Relaxed surfaces of MnFe4Ga (P-1)

Miller indices refer to the conventional cell with roughly a = 4.8 Å, b = 5.7 Å, c = 6.3 Å, alpha = 102.9°, beta = 111.2°, gamma = 107.2°. A slab's termination, or an adsorbate's site, needn't be the most stable one. Unless it was free, the lattice is the bulk crystal's, which may come from another functional.

A (010) slab (24 Fe, 6 Ga and 6 Mn atoms, net moment 85.7 μB), relaxed in r2SCAN:
36
Lattice="4.8548 0 0 2.2523 6.0492 0 0 0 29.2419" pbc="T T F"
Fe 2.693 3.392 7.32
Ga 5.22 4.694 7.642
Mn 2.948 5.949 7.915
Fe 3.21 1.132 8.532
Fe 1.097 2.323 8.835
Fe 3.79 3.426 9.301
Fe 6.55 4.57 9.76
Fe 4.313 5.707 10.171
Fe 4.737 0.852 10.487
Mn 2.476 2.026 10.972
Ga 5.119 3.315 11.405
Fe 2.916 4.403 11.88
Fe 5.718 5.615 12.243
Ga 1.257 0.644 12.742
Mn 3.908 1.933 13.18
Fe 1.632 3.093 13.615
Fe 4.315 4.317 13.937
Fe 2.097 5.426 14.377
Fe 2.619 0.525 14.865
Fe 5.255 1.634 15.305
Fe 3.084 2.858 15.627
Mn 5.662 4.018 16.062
Ga 3.458 5.307 16.5
Fe 3.853 0.336 16.999
Fe 1.8 1.548 17.362
Ga 4.452 2.636 17.837
Mn 2.24 3.925 18.27
Fe 4.834 5.099 18.755
Fe 0.403 0.244 19.071
Fe 3.02 1.381 19.482
Fe 5.78 2.525 19.941
Fe 3.619 3.628 20.406
Fe 6.36 4.819 20.71
Mn 1.768 0.002 21.327
Ga 4.351 1.257 21.6
Fe 2.023 2.559 21.922

A (10-3) slab (40 Fe, 10 Ga and 10 Mn atoms, net moment 142.9 μB), relaxed in r2SCAN:
60
Lattice="5.7274 0 0 0.0538 12.4896 0 0 0 22.7971" pbc="T T F"
Mn 0.641 7.254 6.955
Ga 0.73 11.584 7.001
Mn 2.216 9.449 7.145
Ga 2.2 5.172 7.152
Fe 3.603 11.586 7.21
Fe 2.144 1.111 7.328
Fe 0.753 3.088 7.282
Fe 3.562 3.07 7.263
Fe 4.968 5.114 7.329
Fe 3.7 7.293 7.254
Fe 4.953 1.123 7.363
Fe 4.951 9.445 7.358
Fe 2.196 7.253 9.156
Fe 5.073 7.253 9.243
Mn 5.058 11.419 9.239
Fe 2.159 3.195 9.292
Ga 5.011 3.223 9.329
Fe 0.742 5.262 9.261
Fe 3.562 5.267 9.322
Fe 2.26 11.444 9.292
Mn 0.739 1.11 9.416
Fe 3.522 1.064 9.377
Ga 0.806 9.312 9.374
Fe 3.597 9.322 9.36
Fe 2.102 5.222 11.348
Fe 0.768 7.339 11.283
Ga 3.599 7.359 11.269
Fe 0.808 11.384 11.335
Fe 0.803 3.068 11.449
Mn 3.552 3.056 11.404
Mn 5.081 5.234 11.393
Fe 5.053 9.407 11.411
Fe 3.634 11.372 11.386
Ga 5.033 0.93 11.528
Fe 2.137 0.951 11.514
Fe 2.151 9.395 11.462
Mn 2.167 7.18 13.381
Fe 5.111 7.226 13.421
Ga 2.154 11.468 13.424
Fe 5.089 11.457 13.437
Fe 2.164 3.028 13.536
Fe 5.07 3.023 13.475
Fe 0.746 5.095 13.506
Ga 3.621 5.066 13.468
Fe 0.699 9.335 13.505
Fe 0.709 1.037 13.641
Fe 3.559 1.036 13.554
Mn 3.628 9.361 13.558
Fe 3.68 7.167 15.434
Fe 3.735 11.334 15.439
Fe 4.933 0.996 15.543
Fe 3.664 3.175 15.469
Fe 2.153 5.202 15.515
Fe 5.07 5.22 15.534
Fe 0.761 7.178 15.469
Ga 0.705 3.118 15.645
Fe 5.084 9.193 15.587
Mn 0.743 11.33 15.652
Mn 2.265 1.036 15.842
Ga 2.229 9.195 15.796

A (001) slab (16 Fe, 4 Ga and 4 Mn atoms, net moment 58.5 μB), relaxed in r2SCAN:
24
Lattice="4.8548 0 0 -1.6647 5.4801 0 0 0 24.6667" pbc="T T F"
Mn 0.625 0.951 7.121
Fe -0.223 3.658 7.402
Ga 2.962 0.162 7.975
Fe 2.035 2.941 8.176
Fe -0.602 2.038 9.099
Fe 3.389 4.807 9.091
Fe 1.534 1.205 9.927
Fe 0.661 4.007 9.971
Fe 3.7 0.404 10.876
Ga 2.842 3.123 10.878
Fe -0.62 5.144 11.827
Mn 0.237 2.278 11.859
Fe 2.496 1.437 12.84
Mn 1.639 4.303 12.808
Fe -0.16 0.697 13.791
Ga -0.966 3.458 13.789
Fe 1.215 2.574 14.696
Fe 0.341 5.376 14.74
Fe 3.341 1.774 15.575
Fe 2.478 4.543 15.568
Fe -0.16 3.639 16.491
Ga 0.578 0.939 16.692
Fe 2.099 2.923 17.264
Mn 2.915 0.149 17.546

A (01-1) slab (24 Fe, 6 Ga and 6 Mn atoms, net moment 86.1 μB), relaxed in r2SCAN:
36
Lattice="4.8548 0 0 -0.9379 6.5288 0 0 0 27.2803" pbc="T T F"
Mn -0.141 5.741 7.079
Ga 2.066 1.405 7.263
Fe 3.326 3.589 7.313
Fe 4.556 1.57 8.212
Fe 1.06 3.711 8.275
Fe 2.353 5.892 8.312
Fe 3.815 4.294 9.475
Fe 0.198 6.524 9.49
Fe 2.561 2.147 9.554
Fe 3.768 0.305 10.627
Ga 0.299 2.381 10.62
Mn 1.513 4.652 10.637
Fe 1.692 0.672 11.847
Ga -0.683 5.142 11.911
Mn 2.979 2.882 11.957
Fe 4.325 1.005 12.986
Fe 0.683 3.247 13.112
Fe 1.967 5.409 13.057
Fe 2.156 1.525 14.169
Fe -0.065 5.892 14.223
Fe 3.369 3.767 14.294
Mn -0.139 1.889 15.323
Fe 1.148 4.1 15.434
Ga 2.585 6.159 15.37
Mn 1.327 0.119 16.643
Ga 2.541 2.391 16.661
Fe 3.927 4.466 16.653
Fe 0.279 2.625 17.726
Fe 3.88 0.478 17.805
Fe 1.704 4.777 17.791
Fe 1.779 1.061 19.006
Fe -0.451 5.409 18.968
Fe 3.139 3.201 19.068
Fe 4.369 1.183 19.967
Ga 0.773 3.367 20.017
Mn 2.043 5.559 20.201

A (100) slab (24 Fe, 6 Ga and 6 Mn atoms, net moment 85.5 μB), relaxed in r2SCAN:
36
Lattice="5.7274 0 0 -1.4405 6.2921 0 0 0 24.8743" pbc="T T F"
Ga 3.556 4.156 6.939
Mn 0.706 0.004 7.147
Fe 0.673 4.102 7.17
Fe 2.188 2.1 7.404
Fe 4.917 2.1 7.374
Fe 2.087 6.285 7.361
Fe -0.642 4.224 9.239
Mn 2.135 4.267 9.218
Fe 0.71 2.138 9.278
Fe 3.63 2.149 9.348
Fe 2.14 0.081 9.366
Ga 5.054 0.062 9.424
Ga 2.15 2.09 11.352
Fe 5.041 2.077 11.372
Fe 0.659 4.239 11.395
Mn 3.643 4.183 11.38
Fe 2.122 6.288 11.437
Fe 0.745 0.033 11.47
Fe 2.219 0.114 13.437
Fe 5.036 0.076 13.404
Mn 0.697 2.219 13.494
Fe 3.681 2.163 13.48
Fe -0.7 4.324 13.502
Ga 2.191 4.311 13.522
Ga 0.727 0.048 15.451
Fe 3.641 0.028 15.508
Fe 0.71 4.253 15.527
Fe 4.983 2.177 15.636
Fe 3.631 4.264 15.596
Mn 2.206 2.135 15.656
Fe 2.253 0.116 17.513
Fe -0.577 4.302 17.5
Fe 2.153 4.302 17.47
Mn 5.076 0.105 17.727
Fe 3.668 2.299 17.704
Ga 0.784 2.245 17.936

A (10-1) slab (24 Fe, 6 Ga and 6 Mn atoms, net moment 86.3 μB), relaxed in r2SCAN with the first 12 atoms held:
36
Lattice="5.7274 0 0 2.8758 5.9359 0 0 0 26.1408" pbc="T T F"
Fe 0.74 0.6 11.583
Ga 3.616 0.592 11.553
Ga 3.605 3.76 11.617
Fe 6.481 3.753 11.587
Mn 2.144 2.171 12.995
Fe 5.123 2.151 13.029
Fe 7.875 5.127 13.126
Fe 5.06 5.173 13.106
Fe 0.751 0.63 14.477
Fe 3.663 0.675 14.457
Mn 3.667 3.632 14.588
Fe 6.415 3.652 14.554
Ga 7.955 5.112 7.232
Ga 5.078 2.269 7.262
Fe 2.046 2.407 7.255
Fe 4.916 4.949 7.252
Mn 3.515 0.72 8.544
Fe 0.842 0.699 8.6
Fe 3.545 3.61 8.711
Fe 6.445 3.776 8.695
Fe 5.022 5.129 10.086
Fe 7.953 5.17 10.064
Fe 2.096 2.202 10.157
Mn 5.083 2.16 10.181
Ga 2.208 2.033 15.952
Fe 5.065 2.063 15.982
Fe 5.069 5.194 15.991
Ga 7.935 5.209 15.994
Mn 6.502 3.612 17.423
Fe 3.604 0.624 17.535
Fe 0.742 0.712 17.541
Fe 3.702 3.616 17.457
Fe 5.017 2.111 18.848
Fe 5.033 5.131 18.831
Fe 2.302 2.064 18.858
Mn 7.956 5.088 19.129

A (1-22) slab (40 Fe, 10 Ga and 10 Mn atoms, net moment 144 μB), relaxed in r2SCAN:
60
Lattice="7.6136 0 0 1.7704 9.5718 0 0 0 22.6665" pbc="T T F"
Ga 7.14 8.408 6.966
Fe 5.567 6.072 7.128
Mn 2.094 8.222 7.074
Ga 2.167 1.265 7.188
Mn 7.22 1.299 7.157
Fe 3.756 3.509 7.221
Fe 8.134 6.008 7.246
Fe 6.264 3.682 7.272
Fe 4.658 1.194 7.353
Fe 1.187 3.654 7.374
Fe 3.07 5.867 7.362
Fe 4.685 8.394 7.357
Fe 3.791 0.006 9.24
Fe 5.641 2.368 9.217
Ga 4.745 4.823 9.202
Mn 6.486 7.215 9.242
Fe 3.008 9.523 9.207
Fe 0.549 2.337 9.327
Fe 3.105 2.407 9.257
Fe 2.241 4.7 9.338
Mn 7.306 4.738 9.283
Fe 3.927 7.2 9.26
Fe 8.125 9.543 9.288
Ga 1.415 7.082 9.392
Ga 2.204 1.171 11.237
Mn 4.775 1.072 11.303
Fe 7.32 1.089 11.32
Fe 1.458 3.581 11.346
Fe 3.105 5.979 11.311
Fe 4.897 8.299 11.283
Fe 2.39 8.377 11.26
Ga 6.573 3.499 11.429
Mn 4.003 3.597 11.364
Fe 5.651 5.942 11.384
Fe 8.158 5.865 11.407
Fe 7.443 8.263 11.356
Fe 0.615 2.333 13.339
Ga 1.519 7.159 13.275
Fe 8.307 9.542 13.328
Fe 3.137 2.302 13.45
Fe 5.673 2.263 13.409
Fe 2.423 4.699 13.378
Fe 4.987 4.663 13.427
Mn 4.063 7.027 13.425
Fe 6.621 7.042 13.406
Mn 3.242 9.504 13.383
Fe 7.54 4.718 13.459
Ga 5.803 9.419 13.464
Fe 7.591 1.016 15.292
Fe 4.119 3.476 15.314
Fe 5.863 5.848 15.309
Fe 7.478 8.374 15.305
Fe 2.513 0.987 15.394
Fe 5.022 1.161 15.446
Fe 2.414 8.233 15.42
Mn 1.557 3.371 15.509
Ga 6.61 3.405 15.478
Fe 4.981 8.169 15.539
Mn 8.454 6.02 15.592
Ga 3.408 5.833 15.7

A (021) slab (48 Fe, 12 Ga and 12 Mn atoms, net moment 172.7 μB), relaxed in r2SCAN:
72
Lattice="4.8548 0 0 -2.0149 14.98 0 0 0 24.7281" pbc="T T F"
Mn 2.453 3.22 7.014
Ga 0.281 4.639 7.003
Mn 1.264 9.658 7.113
Ga 3.488 8.312 7.177
Fe -0.525 13.288 7.171
Fe 2.272 14.615 7.205
Fe -0.054 2.035 7.283
Fe 2.913 5.831 7.339
Fe 0.804 7.028 7.311
Fe -1.068 10.888 7.344
Fe 1.673 12.183 7.26
Fe 2.036 0.693 7.358
Fe 3.484 1.374 9.233
Mn 3.904 3.913 9.224
Fe -0.564 6.437 9.213
Fe 2.098 7.652 9.229
Fe 0.459 11.328 9.224
Ga 0.862 13.917 9.221
Fe 0.672 0.131 9.312
Fe 1.627 5.169 9.321
Fe 0.006 8.89 9.279
Fe 2.627 10.083 9.318
Mn 3.073 12.586 9.256
Ga 1.312 2.601 9.352
Fe 2.069 0.752 11.272
Fe -0.148 1.945 11.299
Fe 3.083 5.638 11.302
Mn 0.806 6.879 11.308
Ga 3.447 8.232 11.258
Fe -0.809 10.676 11.302
Fe 2.636 3.197 11.366
Fe 0.399 4.38 11.383
Fe 1.243 9.422 11.359
Ga 1.848 11.87 11.393
Mn -0.361 13.23 11.364
Fe 2.218 14.473 11.386
Ga 1.203 2.558 13.335
Fe 2.652 10.047 13.345
Fe -1.182 14.934 13.343
Mn 3.412 1.197 13.364
Fe 3.86 3.751 13.426
Fe 1.808 5.006 13.369
Mn 2.245 7.548 13.42
Fe -0.032 8.789 13.426
Fe 0.415 11.231 13.362
Fe -1.656 12.482 13.429
Ga -0.396 6.195 13.47
Fe 0.982 13.675 13.456
Fe 0.424 4.345 15.411
Fe 3.045 5.537 15.449
Fe 1.424 9.259 15.407
Ga 1.739 11.827 15.376
Fe 2.379 14.296 15.416
Ga 2.189 0.511 15.507
Mn -0.022 1.841 15.472
Fe 2.592 3.1 15.504
Fe 0.953 6.776 15.499
Fe 3.615 7.99 15.515
Mn -0.853 10.515 15.504
Fe -0.433 13.054 15.496
Fe 4.119 3.539 17.384
Fe 2.247 7.399 17.417
Fe 0.138 8.596 17.389
Fe 3.105 12.392 17.445
Fe 1.015 13.735 17.37
Fe 1.378 2.245 17.468
Fe -1.236 14.793 17.523
Fe 3.576 1.14 17.557
Mn 1.787 4.77 17.615
Ga -0.437 6.115 17.552
Ga 2.77 9.788 17.725
Mn 0.598 11.207 17.715

A (12-2) slab (48 Fe, 12 Ga and 12 Mn atoms, net moment 172.1 μB), relaxed in r2SCAN:
72
Lattice="7.6136 0 0 -0.6064 9.5831 0 0 0 24.7045" pbc="T T F"
Mn 2.168 6.674 6.963
Mn 5.476 4.264 7.098
Fe 3.816 1.847 7.207
Ga 2.892 4.158 7.231
Fe -0.407 6.609 7.237
Ga 4.741 6.789 7.246
Fe 6.391 8.983 7.218
Fe 6.351 1.774 7.343
Fe 1.256 1.929 7.255
Fe 0.419 4.299 7.313
Fe 3.826 9.142 7.261
Fe 1.305 9.14 7.36
Fe 5.368 0.632 9.222
Mn 0.315 0.666 9.236
Fe 4.542 3.023 9.217
Fe 7.088 3.13 9.21
Fe 1.341 5.448 9.208
Fe 6.374 5.54 9.235
Fe 1.972 3.098 9.305
Fe 3.842 5.43 9.294
Ga 0.421 7.759 9.337
Mn 2.967 7.857 9.278
Fe 5.55 7.935 9.318
Ga 2.891 0.78 9.356
Mn 5.45 4.29 11.238
Ga 6.198 1.802 11.295
Fe 2.896 4.257 11.276
Ga 0.399 4.376 11.323
Fe 2.028 6.609 11.309
Fe 4.571 6.738 11.272
Fe 6.454 9.032 11.33
Fe 3.893 9.152 11.313
Mn 1.138 1.896 11.417
Fe 3.696 1.969 11.367
Fe 7.079 6.696 11.355
Fe 1.351 9.022 11.374
Fe 2.722 0.77 13.331
Fe 4.607 3.096 13.35
Fe 0.377 7.824 13.338
Mn 2.935 7.897 13.287
Fe 0.18 0.64 13.391
Fe 5.232 0.76 13.374
Fe 7.115 3.054 13.432
Fe 2.045 3.183 13.395
Ga 3.674 5.416 13.381
Fe 1.177 5.535 13.429
Ga 5.489 7.991 13.409
Mn 6.236 5.502 13.467
Ga 1.182 9.013 15.349
Mn 1.106 1.935 15.426
Fe 6.136 1.857 15.386
Ga 3.651 2.033 15.368
Fe 0.23 4.363 15.41
Fe 2.101 6.694 15.399
Fe 2.732 4.345 15.497
Fe 5.313 4.253 15.469
Fe 4.599 6.663 15.495
Fe 7.144 6.769 15.488
Mn 3.758 9.127 15.468
Fe 6.318 9.16 15.482
Fe 2.768 0.652 17.344
Fe 0.247 0.65 17.444
Fe 3.654 5.493 17.392
Fe 2.817 7.863 17.45
Fe 5.336 8.018 17.362
Fe 5.295 0.809 17.487
Ga 6.946 3.003 17.458
Fe 4.48 3.184 17.467
Ga 1.181 5.634 17.474
Fe 0.257 7.945 17.497
Mn 6.21 5.528 17.607
Mn 1.905 3.118 17.741

A (-221) slab (48 Fe, 12 Ga and 12 Mn atoms, net moment 171.3 μB), relaxed in r2SCAN:
72
Lattice="6.341 0 0 2.7326 11.553 0 0 0 24.6794" pbc="T T F"
Mn 1.292 0.468 7.072
Ga 4.196 4.221 7.111
Mn 7.815 11.053 7.063
Fe 1.832 3.473 7.22
Ga 4.904 7.301 7.159
Fe 6.54 5.274 7.273
Fe 7.254 8.137 7.281
Fe 3.133 9.012 7.265
Fe 5.492 9.901 7.341
Fe 3.588 1.609 7.353
Fe 5.921 2.425 7.38
Fe 2.511 6.222 7.399
Fe 5.972 11.485 9.147
Fe 6.262 3.846 9.228
Mn 4.544 5.768 9.238
Fe 7.573 9.562 9.199
Ga 3.579 10.48 9.235
Fe 5.543 0.947 9.297
Ga 1.612 1.987 9.261
Fe 3.967 2.905 9.32
Fe 2.235 4.711 9.304
Mn 6.991 6.691 9.306
Fe 2.945 7.731 9.316
Fe 5.278 8.611 9.365
Fe 5.648 10.068 11.236
Mn 1.197 0.446 11.281
Mn 3.678 1.337 11.292
Fe 5.982 2.435 11.303
Fe 4.27 4.276 11.293
Ga 6.623 5.167 11.328
Fe 2.675 6.189 11.285
Ga 7.358 8.227 11.341
Fe 7.984 10.919 11.295
Fe 1.985 3.301 11.388
Fe 4.951 7.183 11.405
Fe 3.369 9.118 11.361
Fe 5.692 0.869 13.274
Fe 2.317 4.751 13.292
Fe 3.666 10.486 13.318
Ga 6.018 11.378 13.338
Fe 1.627 1.863 13.395
Ga 4.019 2.885 13.351
Fe 6.373 3.775 13.386
Fe 4.661 5.617 13.376
Mn 6.965 6.715 13.387
Mn 3.105 7.605 13.399
Fe 5.391 8.685 13.384
Fe 7.727 9.537 13.443
Fe 8.098 10.994 15.314
Fe 1.357 0.321 15.364
Mn 3.652 1.36 15.374
Mn 6.098 2.284 15.442
Fe 2.066 3.341 15.376
Fe 6.676 5.146 15.359
Ga 2.69 6.065 15.418
Fe 5.1 7.104 15.383
Ga 3.455 9.124 15.445
Fe 4.381 4.205 15.451
Fe 7.404 8.12 15.533
Fe 5.802 10.043 15.48
Fe 1.791 1.829 17.28
Fe 4.722 5.627 17.299
Fe 7.055 6.443 17.326
Fe 7.883 9.704 17.338
Fe 4.103 2.777 17.406
Fe 3.902 10.592 17.415
Fe 6.121 11.468 17.398
Ga 5.738 0.751 17.521
Fe 2.47 4.579 17.46
Ga 6.447 3.831 17.568
Mn 3.01 7.584 17.608
Mn 5.561 8.552 17.617

A (10-2) slab (32 Fe, 8 Ga and 8 Mn atoms, net moment 115.1 μB), relaxed in r2SCAN with the first 18 atoms held:
48
Lattice="5.7274 0 0 1.4648 8.6043 0 0 0 25.9035" pbc="T T F"
Mn 6.431 7.569 10.613
Fe 3.682 7.569 10.652
Mn 0.761 1.036 11.23
Fe 3.51 1.036 11.192
Fe 2.165 3.109 11.637
Ga 5.017 3.131 11.659
Fe 6.471 5.107 12.213
Fe 3.558 5.078 12.253
Fe 2.223 7.035 12.635
Fe 5.038 7.006 12.675
Ga 5.027 0.378 13.229
Fe 2.151 0.4 13.251
Fe 0.806 2.473 13.696
Mn 3.555 2.473 13.657
Fe 2.099 4.544 14.236
Mn 5.078 4.544 14.275
Ga 3.605 6.639 14.703
Fe 6.481 6.617 14.681
Ga 3.609 1.974 7.21
Fe 0.563 1.856 7.3
Mn 2.034 4.018 7.408
Fe 5.102 3.986 7.729
Mn 3.648 6.113 8.059
Fe 6.339 6.085 8.295
Ga 2.148 8.185 8.515
Fe 4.995 8.246 8.601
Fe 2.099 1.582 9.148
Fe 4.951 1.526 9.255
Fe 0.74 3.521 9.642
Fe 3.601 3.53 9.592
Ga 2.211 5.499 10.204
Fe 4.996 5.495 10.208
Fe 3.584 0.001 15.311
Fe 2.155 8.573 15.351
Fe 2.159 1.907 15.742
Fe 5.067 1.937 15.689
Ga 3.599 3.886 16.225
Fe 0.745 3.922 16.261
Mn 2.177 5.986 16.687
Fe 5.101 5.99 16.701
Fe 6.431 7.993 17.299
Mn 3.671 8.018 17.531
Fe 3.651 1.591 17.679
Ga 0.694 1.505 17.823
Fe 2.12 3.604 18.239
Fe 5.067 3.572 18.247
Fe 3.674 5.443 18.648
Fe 6.436 5.545 18.653

A (011) slab (32 Fe, 8 Ga and 8 Mn atoms, net moment 114.7 μB), relaxed in r2SCAN:
48
Lattice="4.8548 0 0 0.5876 9.5196 0 0 0 27.0562" pbc="T T F"
Fe 1.841 8.578 7.287
Fe 4.238 7.598 7.563
Mn 3.857 5.082 7.838
Fe 1.496 6.321 7.838
Ga 1.19 3.732 8.232
Fe 3.428 2.604 8.621
Fe 0.661 1.281 8.829
Ga 2.934 0.189 8.854
Mn 0.75 8.353 9.448
Fe 3.039 7.132 9.596
Fe 5.214 5.899 9.951
Fe 2.602 4.723 10.134
Fe 4.705 3.497 10.378
Fe 2.053 2.307 10.586
Fe 4.251 1.069 10.98
Mn 2.299 9.406 11.224
Ga 4.428 8.052 11.622
Fe 1.791 6.9 11.754
Fe 3.83 5.659 12.075
Ga 1.2 4.5 12.227
Mn 3.405 3.171 12.563
Fe 0.84 1.972 12.816
Fe 3.019 0.756 13.201
Fe 0.973 9.102 13.402
Fe 3.016 7.869 13.654
Fe 5.237 6.696 13.855
Fe 2.561 5.48 14.24
Mn 4.851 4.282 14.493
Ga 2.201 2.953 14.829
Fe 4.427 1.793 14.981
Fe 1.61 0.552 15.302
Ga 4.416 8.92 15.434
Mn 1.69 7.566 15.832
Fe 4.005 6.383 16.077
Fe 1.348 5.145 16.47
Fe 3.551 3.955 16.679
Fe 0.799 2.729 16.922
Fe 3.042 1.553 17.105
Fe 0.362 0.32 17.461
Mn 3.238 8.618 17.608
Fe 2.74 6.171 18.227
Ga 0.467 7.263 18.202
Fe 4.828 4.848 18.435
Ga 2.211 3.72 18.824
Fe 1.905 1.131 19.219
Mn 4.399 2.37 19.218
Fe 4.605 9.373 19.493
Fe 2.147 8.394 19.769

A (01-2) slab (32 Fe, 8 Ga and 8 Mn atoms, net moment 115.2 μB), relaxed in r2SCAN:
48
Lattice="4.8548 0 0 0.7268 10.427 0 0 0 25.7868" pbc="T T F"
Mn 1.296 9.333 7.169
Fe 2.93 7.256 7.419
Fe 4.322 5.175 7.624
Fe 0.624 2.906 8.01
Ga 2.095 0.858 8.111
Ga 1.949 5.003 8.371
Fe 3.964 9.107 8.506
Fe 0.599 7.158 8.554
Fe 3.243 2.916 9.014
Fe 4.56 0.737 9.16
Fe 1.828 9.063 9.651
Mn 3.179 6.843 9.808
Mn 4.75 4.71 10.035
Fe 1.131 2.538 10.259
Fe 2.565 0.548 10.567
Fe 4.466 8.838 10.85
Ga 0.977 6.744 11.116
Fe 2.39 4.528 11.26
Fe 3.807 2.504 11.486
Ga 0.319 0.287 11.666
Fe 2.383 8.606 12.06
Fe 3.637 6.477 12.275
Fe 5.057 4.455 12.55
Mn 1.523 2.299 12.727
Mn 2.981 0.116 13.06
Fe 5.029 8.388 13.236
Fe 1.594 6.365 13.512
Fe 2.848 4.237 13.726
Ga 4.185 2.128 14.121
Fe 1.424 10.339 14.301
Fe 2.841 8.315 14.527
Ga 4.254 6.098 14.671
Fe 0.765 4.005 14.937
Fe 1.939 1.867 15.22
Fe 4.101 10.305 15.528
Mn 5.336 8.133 15.752
Mn 2.052 5.999 15.979
Fe 3.403 3.779 16.136
Fe 4.8 1.678 16.627
Fe 1.988 9.927 16.773
Fe 4.632 5.684 17.233
Fe 1.267 3.735 17.281
Ga 3.282 7.839 17.416
Ga 2.409 1.558 17.675
Fe 4.608 9.937 17.777
Fe 0.909 7.668 18.163
Fe 2.301 5.587 18.368
Mn 3.935 3.509 18.618

A (1-11) slab (32 Fe, 8 Ga and 8 Mn atoms, net moment 115.7 μB), relaxed in r2SCAN:
48
Lattice="6.341 0 0 0.8732 7.5634 0 0 0 26.154" pbc="T T F"
Fe 6.161 3.706 7.292
Fe 5.9 1.167 7.357
Fe 6.454 6.23 7.414
Mn 2.125 4.519 7.908
Ga 2.5 7.046 8.005
Fe 1.72 1.983 8.075
Ga 4.103 2.599 8.498
Fe 3.977 0.092 8.772
Mn 4.565 5.123 8.768
Fe 6.25 0.588 9.575
Fe 6.501 3.116 9.551
Fe 6.873 5.623 9.66
Fe 2.221 1.083 10.26
Fe 2.518 3.624 10.374
Fe 2.851 6.111 10.373
Mn 4.511 1.756 11.082
Fe 5.13 6.774 11.062
Ga 4.911 4.279 11.218
Ga 1.146 7.237 11.85
Mn 0.652 2.216 11.884
Fe 0.932 4.749 11.964
Fe 2.68 0.334 12.641
Fe 2.95 2.866 12.75
Fe 3.202 5.412 12.656
Fe 5.541 5.843 13.404
Fe 4.937 0.812 13.513
Fe 5.288 3.298 13.498
Fe 1.217 3.961 14.19
Ga 1.004 1.472 14.304
Mn 1.498 6.493 14.27
Ga 3.58 4.43 14.936
Fe 3.36 1.935 15.092
Mn 3.98 6.953 15.072
Fe 5.639 2.599 15.781
Fe 5.973 5.086 15.78
Fe 5.397 0.063 15.894
Fe 1.617 3.086 16.494
Fe 1.368 0.558 16.579
Fe 1.99 5.593 16.603
Fe 3.64 1.054 17.382
Mn 3.925 3.587 17.386
Ga 4.388 6.11 17.656
Ga 5.991 1.664 18.149
Fe 6.771 6.726 18.079
Mn 6.366 4.191 18.246
Fe 2.037 2.479 18.74
Fe 2.591 7.543 18.797
Fe 2.329 5.003 18.862

A (11-1) slab (32 Fe, 8 Ga and 8 Mn atoms, net moment 115.1 μB), relaxed in r2SCAN:
48
Lattice="6.5853 0 0 -2.1866 7.2929 0 0 0 26.0554" pbc="T T F"
Fe -0.401 3.648 7.279
Fe -0.959 6.215 7.341
Fe 0.304 1.294 7.356
Mn 2.313 2.862 7.831
Ga 1.402 5.275 7.897
Fe 3 0.408 8.086
Mn 3.407 6.736 8.556
Fe 4.894 1.91 8.668
Ga 4.255 4.333 8.763
Fe 1.061 0.845 9.534
Fe 0.277 3.246 9.496
Fe -0.42 5.727 9.589
Fe 3.05 2.208 10.284
Fe 2.196 4.589 10.306
Fe 1.527 7.015 10.288
Ga 5.561 1.224 11.04
Fe 4.956 3.648 11.118
Mn 4.132 6.075 11.099
Mn 1.055 2.57 11.797
Fe 0.261 4.995 11.822
Ga 1.817 0.126 11.901
Fe 3.005 4.055 12.611
Fe 2.145 6.448 12.633
Fe 3.683 1.631 12.664
Fe 6.294 0.455 13.444
Fe 5.617 2.879 13.392
Fe 4.968 5.355 13.422
Ga 0.897 4.385 14.155
Fe 0.267 6.808 14.234
Mn 1.66 1.94 14.258
Fe 4.344 0.862 14.937
Ga 3.738 3.286 15.015
Mn 2.981 5.729 14.957
Fe -1.668 7.214 15.749
Fe -0.336 2.303 15.772
Fe -1 4.788 15.768
Fe 1.653 3.665 16.522
Fe 0.948 6.077 16.467
Fe 2.438 1.264 16.559
Ga 5.045 0.177 17.292
Fe 4.406 2.6 17.387
Mn 3.706 5.067 17.499
Fe -0.285 4.103 17.969
Mn 0.402 1.649 18.224
Ga -0.874 6.528 18.158
Fe 2.411 3.217 18.699
Fe 1.487 5.588 18.714
Fe 3.115 0.862 18.776
